Relaxed structures: Pb(001) on Ti-ended Ti2AlN(0001) (211 MAX structure)

The metal film is strained to fit the substrate, and the learned potential PET-MAD placed it. DFT then relaxed the substrate's upper half and the film's two nearest planes, with the rest of the film rigid.

The substrate's slab alone (22 Al, 22 N and 44 Ti atoms), relaxed in r2SCAN+rVV10:
88
Lattice="0 5.1458 0 -16.3401 -2.5729 0 0 0 32.7171" pbc="T T F"
Al -13.369 -0.858 5.5
Al -10.398 -0.858 5.5
Al -7.427 -0.858 5.5
Al -14.855 1.715 5.5
Al -11.884 1.715 5.5
Al -8.913 1.715 5.5
Al -5.942 1.715 5.5
Al -2.971 1.715 5.5
Al 0 1.715 5.5
Al -4.456 4.288 5.5
Al -1.485 4.288 5.5
Ti -14.855 -1.715 7.725
Ti -11.884 -1.715 7.725
Ti -13.369 0.858 7.725
Ti -10.398 0.858 7.725
Ti -7.427 0.858 7.725
Ti -4.456 0.858 7.725
Ti -1.485 0.858 7.725
Ti -8.913 3.431 7.725
Ti -5.942 3.43 7.725
Ti -2.971 3.431 7.725
Ti 0 3.431 7.725
N -14.854 0 8.906
N -11.884 0 8.906
N -8.913 0 8.906
N -5.942 0 8.906
N -2.971 0 8.906
N 0 0 8.906
N -13.369 2.573 8.906
N -10.398 2.573 8.906
N -7.427 2.573 8.906
N -4.456 2.573 8.906
N -1.485 2.573 8.906
Ti -13.369 -0.858 10.068
Ti -10.398 -0.858 10.068
Ti -7.427 -0.858 10.068
Ti -14.855 1.715 10.068
Ti -11.884 1.715 10.068
Ti -8.913 1.715 10.068
Ti -5.942 1.715 10.068
Ti -2.971 1.715 10.068
Ti 0 1.715 10.068
Ti -4.456 4.288 10.068
Ti -1.486 4.288 10.068
Al -14.855 -1.715 12.303
Al -11.884 -1.715 12.303
Al -13.369 0.858 12.303
Al -10.398 0.858 12.303
Al -7.427 0.858 12.303
Al -4.456 0.858 12.303
Al -1.485 0.858 12.303
Al -8.913 3.431 12.303
Al -5.942 3.431 12.303
Al -2.971 3.431 12.303
Al 0 3.431 12.303
Ti -13.371 -0.859 14.547
Ti -10.4 -0.859 14.547
Ti -7.429 -0.859 14.547
Ti -14.857 1.714 14.547
Ti -11.886 1.714 14.547
Ti -8.915 1.714 14.547
Ti -5.944 1.714 14.547
Ti -2.973 1.714 14.547
Ti -0.002 1.714 14.547
Ti -4.458 4.287 14.547
Ti -1.487 4.287 14.547
N -14.857 -0.002 15.709
N -11.886 -0.002 15.709
N -8.915 -0.002 15.709
N -5.944 -0.002 15.709
N -2.973 -0.002 15.709
N -13.371 2.571 15.709
N -10.4 2.571 15.709
N -7.429 2.571 15.709
N -4.459 2.571 15.709
N -1.488 2.571 15.709
N -0.002 5.144 15.709
Ti -14.857 -1.717 16.838
Ti -11.886 -1.717 16.838
Ti -13.371 0.856 16.838
Ti -10.4 0.856 16.838
Ti -7.429 0.856 16.838
Ti -4.458 0.856 16.838
Ti -1.487 0.856 16.838
Ti -8.915 3.429 16.838
Ti -5.944 3.429 16.838
Ti -2.973 3.429 16.838
Ti -0.002 3.429 16.838

The strained film alone (28 Pb atoms), relaxed in r2SCAN+rVV10:
28
Lattice="0 5.1458 0 -16.3401 -2.5729 0 0 0 32.7171" pbc="T T F"
Pb -11.922 -1.331 18.939
Pb -14.256 1.242 18.939
Pb -9.588 1.242 18.939
Pb -4.919 1.242 18.939
Pb -0.251 1.242 18.939
Pb -7.253 3.815 18.939
Pb -2.585 3.815 18.939
Pb -14.256 -1.33 21.285
Pb -9.587 -1.33 21.285
Pb -11.922 1.243 21.285
Pb -7.253 1.243 21.285
Pb -2.585 1.243 21.285
Pb -4.919 3.816 21.285
Pb -0.25 3.816 21.285
Pb -11.92 -1.328 24.058
Pb -14.254 1.245 24.058
Pb -9.586 1.245 24.058
Pb -4.917 1.245 24.058
Pb -0.249 1.245 24.058
Pb -7.251 3.818 24.058
Pb -2.583 3.818 24.058
Pb -14.254 -1.328 26.535
Pb -9.586 -1.328 26.535
Pb -11.92 1.245 26.535
Pb -7.251 1.245 26.535
Pb -2.583 1.245 26.535
Pb -4.917 3.818 26.535
Pb -0.249 3.818 26.535
